Relaxed structures: Pm-3m HfIr3(111) on Fd-3m YIr2(111)

1 cell of HfIr3(111) on 1 of YIr2(111), with [01-1] along [10-1]; the film is strained by −4.3% and −4.3% in the plane and +1.7% along its normal. The learned potential PET-MAD placed the film on the substrate, for up to three pairs of terminations. DFT then relaxed up to 6 Å on each side of the interface, with the rest of the substrate held and the rest of the film rigid, and the same atoms of each slab alone.

The interface (6 Hf, 30 Ir and 6 Y atoms), relaxed in r2SCAN+rVV10:
42
Lattice="5.3129 0 0 -2.6565 4.6011 0 0 0 40.32" pbc="T T F"
Y 0.008 3.064 7.301
Ir 1.307 0.744 8.714
Ir 4.02 0.748 8.718
Ir 2.662 3.098 8.713
Y 0.004 3.067 10.442
Ir 2.66 1.532 10.834
Y -2.655 4.6 11.43
Ir 2.656 0 13.032
Ir -1.328 2.301 13.032
Ir 1.328 2.301 13.032
Y 5.308 0.003 14.697
Ir 0 3.067 15.169
Y 2.658 1.533 15.784
Ir 0 1.555 17.35
Ir -1.32 3.829 17.329
Ir 1.311 3.823 17.348
Y 2.645 1.54 19.06
Ir 5.307 0.003 19.462
Hf -0.009 3.07 21.342
Ir 1.325 0.772 21.569
Ir 3.98 0.767 21.566
Ir 2.649 3.065 21.569
Ir -1.313 2.305 23.814
Ir 1.315 2.306 23.823
Ir 0.002 4.582 23.814
Hf -2.655 4.598 23.916
Hf 2.663 1.528 26.138
Ir 0.007 1.531 26.167
Ir -1.317 3.826 26.163
Ir 1.332 3.826 26.167
Ir 1.339 0.758 28.479
Ir 3.995 0.758 28.48
Hf 0.011 3.059 28.48
Ir 2.666 3.06 28.479
Ir -1.317 2.292 30.775
Ir 1.34 2.292 30.776
Hf -2.647 4.592 30.777
Ir 0.01 4.594 30.774
Ir 0.014 1.516 33.049
Ir -1.323 3.829 33.048
Ir 1.35 3.828 33.048
Hf 2.669 1.523 33.05

The strained slab of Pm-3m HfIr3(111) alone (6 Hf and 18 Ir atoms), relaxed in r2SCAN+rVV10:
24
Lattice="5.3129 0 0 -2.6565 4.6011 0 0 0 25.6" pbc="T T F"
Hf -0.019 3.072 6.933
Ir 1.282 0.761 7.059
Ir 3.961 0.774 7.076
Ir 2.633 3.1 7.06
Hf 5.293 0.005 9.346
Ir 1.3 2.31 9.304
Ir 3.976 2.312 9.308
Ir -0.02 4.593 9.308
Ir -0.015 1.539 11.632
Hf 2.64 1.536 11.63
Ir -1.342 3.836 11.633
Ir 1.31 3.835 11.631
Ir 1.32 0.765 13.953
Ir 3.976 0.765 13.953
Hf -0.008 3.066 13.953
Ir 2.647 3.067 13.952
Ir 2.647 0 16.248
Ir 1.321 2.299 16.249
Ir 3.976 2.299 16.249
Hf 2.646 4.599 16.25
Ir -0.005 1.523 18.523
Hf 2.65 1.53 18.524
Ir -1.342 3.837 18.522
Ir 1.331 3.835 18.522

The interface (6 Hf, 30 Ir and 6 Y atoms), relaxed in r2SCAN+rVV10:
42
Lattice="5.3129 0 0 -2.6565 4.6011 0 0 0 38.4" pbc="T T F"
Ir 1.322 0.755 6.681
Ir 4.009 0.752 6.678
Ir 2.66 3.083 6.674
Y 0.005 3.065 7.944
Ir 2.662 1.535 8.795
Y -2.653 4.599 9.258
Ir -1.306 2.31 10.892
Ir 1.316 2.305 10.897
Ir 0.004 4.584 10.894
Y 0 0 12.539
Ir -0.003 3.071 13.115
Y 2.659 1.533 13.585
Ir 0.017 1.494 15.234
Ir 1.372 3.84 15.235
Ir -1.304 3.82 15.279
Y 2.714 1.5 16.889
Ir -2.582 4.558 17.484
Y 0.104 3.007 17.82
Ir 1.487 0.65 19.669
Ir 2.835 2.986 19.668
Hf 4.096 0.701 20.106
Ir 0.295 2.896 20.517
Ir 2.201 1.795 22.154
Hf -1.718 4.057 22.4
Ir -0.443 1.748 22.688
Ir 0.919 4.107 22.689
Ir 2.264 0.22 24.877
Ir 4.947 0.209 24.901
Hf 0.957 2.512 24.897
Ir 3.596 2.526 24.876
Ir 0.921 0.998 27.21
Hf 3.578 0.998 27.21
Ir -0.406 3.299 27.209
Ir 2.251 3.3 27.209
Ir -0.405 1.767 29.505
Ir 2.25 1.765 29.505
Hf -1.736 4.067 29.507
Ir 0.922 4.065 29.506
Ir 2.244 0.225 31.779
Ir 4.914 0.223 31.779
Hf 0.921 2.529 31.78
Ir 3.579 2.539 31.778
